Relaxed point defects in HfZr5N4 (C2/m)

Each is one defect in a periodic cell, named by the atoms that it adds and removes. Nearby atoms may have rearranged, and its site needn't be the most stable one. Unless it was free, the lattice is the bulk crystal's, which may come from another functional.

Cu in place of one Hf atom (CuHf5N24Zr30), relaxed in r2SCAN:
60
Lattice="5.465 -4.8964 6.3285 5.465 4.8964 6.3285 -3.047 0 12.6934" pbc="T T T"
N 3.329 -1.638 5.694
N 3.333 1.639 5.698
Hf -1.519 -0.004 6.348
N 0.667 -0.003 6.76
Zr 2.9 -0.001 7.195
N 5.048 -0.006 7.862
N 5.028 -3.191 7.96
N 5.019 3.145 7.965
Zr 0.442 -1.64 8.325
Zr 0.443 1.631 8.326
Zr 7.17 -3.292 8.403
Zr 7.192 0.002 8.425
Zr 7.147 3.297 8.393
Zr 4.479 -1.611 9.495
Zr 4.479 1.597 9.499
Zr -2.082 -0.012 9.587
Zr 1.963 -0.005 10.705
N 4.225 -3.275 11.111
N 4.213 -0.011 11.129
N 4.224 3.264 11.113
Zr 6.488 -3.259 11.581
Zr 6.457 -0.006 11.571
Zr 6.485 3.256 11.582
Zr -0.519 -1.606 11.835
Zr -0.497 1.609 11.835
N 8.731 -0.005 11.998
N 1.742 -1.638 12.264
N 1.746 1.628 12.267
Hf 3.945 -1.639 12.677
Hf 3.945 1.626 12.677
N 6.149 -1.638 13.09
N 6.146 1.627 13.087
N -0.847 -0.003 13.353
Zr 8.41 -1.606 13.519
Zr 8.392 1.607 13.519
Zr 1.403 -3.258 13.774
Zr 1.434 -0.006 13.783
Zr 1.406 3.257 13.772
N 3.667 -3.275 14.244
N 3.677 -0.01 14.225
N 3.667 3.264 14.241
Zr 5.928 -0.005 14.648
Zr 9.974 -0.013 15.766
Zr 3.413 -1.61 15.859
Zr 3.414 1.598 15.856
Zr 0.697 0.003 16.927
Zr 0.72 -3.292 16.951
Zr 7.449 -1.64 17.028
Zr 7.449 1.631 17.028
Zr 0.744 3.297 16.96
N 2.863 -3.189 17.391
N 2.871 3.146 17.39
N 2.843 -0.006 17.491
Zr 4.991 -0.001 18.159
N 7.224 -0.002 18.594
Cu 2.438 -4.514 19.016
Hf 2.423 -1.643 19.023
Hf 2.422 1.671 19.023
N 4.562 -1.637 19.66
N 4.558 1.638 19.656

Cu in place of one Zr atom (CuHf6N24Zr29), relaxed in r2SCAN:
60
Lattice="5.465 -4.8964 6.3285 5.465 4.8964 6.3285 -3.047 0 12.6934" pbc="T T T"
Zr 3.601 -3.224 4.314
Zr 3.601 3.224 4.314
Zr 1.07 -1.625 5.353
Zr 1.07 1.625 5.353
N 3.273 -1.691 5.871
N 3.273 1.691 5.871
Hf 5.442 -1.609 6.31
Hf 5.442 1.609 6.31
Hf -1.508 0 6.358
N 0.688 0 6.838
Zr 2.933 0 7.252
N 5.118 -3.26 7.884
N 5.122 0 7.868
N 5.118 3.26 7.884
Zr 0.349 -1.629 8.391
Zr 0.349 1.629 8.391
Zr 4.688 -1.636 9.497
Zr 4.688 1.636 9.497
Zr 2.087 0 10.645
Zr 2.09 -3.257 10.653
Zr 2.09 3.257 10.653
N 4.294 -3.268 11.143
N 4.292 0 11.132
N 4.294 3.268 11.143
Zr 6.494 0 11.702
N 8.753 0 12.144
N 1.778 -1.627 12.178
N 1.778 1.627 12.178
Hf 3.944 -1.634 12.69
Hf 10.918 0 12.666
Hf 3.944 1.634 12.69
N 6.116 -1.649 13.184
N -0.88 0 13.238
N 6.116 1.649 13.184
Zr 1.388 -3.263 13.677
Zr 8.36 -1.592 13.69
Zr 1.375 0 13.667
Zr 8.36 1.592 13.69
Zr 1.388 3.263 13.677
N 3.606 -3.261 14.243
N 3.606 3.261 14.243
N 3.587 0 14.257
Zr -1.193 -1.629 14.743
Zr 5.812 0 14.722
Zr -1.193 1.629 14.743
Zr 10.157 0 15.84
Zr 3.139 -1.604 15.876
Zr 3.139 1.604 15.876
Cu 0.577 0 16.371
N 2.748 -3.248 17.474
N 2.806 0 17.475
N 2.748 3.248 17.474
Zr 4.973 -3.263 18.045
Zr 4.973 3.263 18.045
Zr 5.001 0 18.06
N 7.256 0 18.503
N 4.576 -1.636 19.542
N 4.576 1.636 19.542
Zr 4.269 0 21.063
Zr 8.63 0 22.19

Cu in place of one N atom (CuHf6N23Zr30), relaxed in r2SCAN:
60
Lattice="5.465 -4.8964 6.3285 5.465 4.8964 6.3285 -3.047 0 12.6934" pbc="T T T"
Zr -0.725 0.002 3.193
Zr 3.614 -3.254 4.301
Zr 3.358 0.002 4.286
N 3.267 -1.649 5.829
N 3.266 1.654 5.829
Hf -1.503 0.002 6.341
Hf 5.443 -1.699 6.418
Hf 5.443 1.703 6.418
N 0.655 0.002 6.865
Zr 2.921 0.002 7.337
N 5.115 -3.287 7.907
N 5.104 0.002 7.916
N 5.115 3.292 7.907
Zr 0.391 -1.627 8.402
Zr 0.391 1.631 8.402
Zr 4.709 -1.623 9.514
Zr -2.277 0.002 9.526
Zr 4.709 1.628 9.514
Zr 2.108 -3.264 10.632
Zr 9.079 -1.637 10.629
Zr 2.084 0.002 10.653
N 4.305 -3.253 11.123
N 4.289 0.002 11.129
N 4.305 3.258 11.123
Zr 6.49 -3.247 11.713
Zr -0.479 -1.631 11.711
Zr 6.512 0.002 11.691
Zr 6.49 3.252 11.713
N 1.776 -1.623 12.169
N 8.757 0.003 12.156
N 1.777 1.628 12.169
Hf 3.955 -1.628 12.663
Hf 3.955 1.633 12.663
N 6.116 -1.615 13.201
N -0.873 0.002 13.196
N 6.116 1.62 13.201
Zr 1.377 -3.26 13.657
Zr 8.359 -1.621 13.669
Zr 1.405 0.002 13.704
Zr 8.359 1.626 13.669
N 3.626 -3.308 14.181
N 3.606 0.002 14.18
N 3.626 3.313 14.181
Zr -1.188 -1.628 14.729
Zr 5.771 0.002 14.748
Zr -1.188 1.632 14.729
Zr 3.224 -1.809 15.732
Zr 3.225 1.813 15.732
Zr 7.573 -1.628 16.961
Cu 2.723 0.002 17.245
N 2.769 -3.3 17.482
N 2.769 3.305 17.482
Zr 4.986 -3.26 18.04
Zr 5.087 0.002 18.079
N 7.291 0.002 18.501
Hf 2.422 -4.894 19.007
N 4.6 -1.638 19.539
N 4.6 1.643 19.539
Zr 6.842 -1.632 19.985
Zr 4.25 0.002 21.058
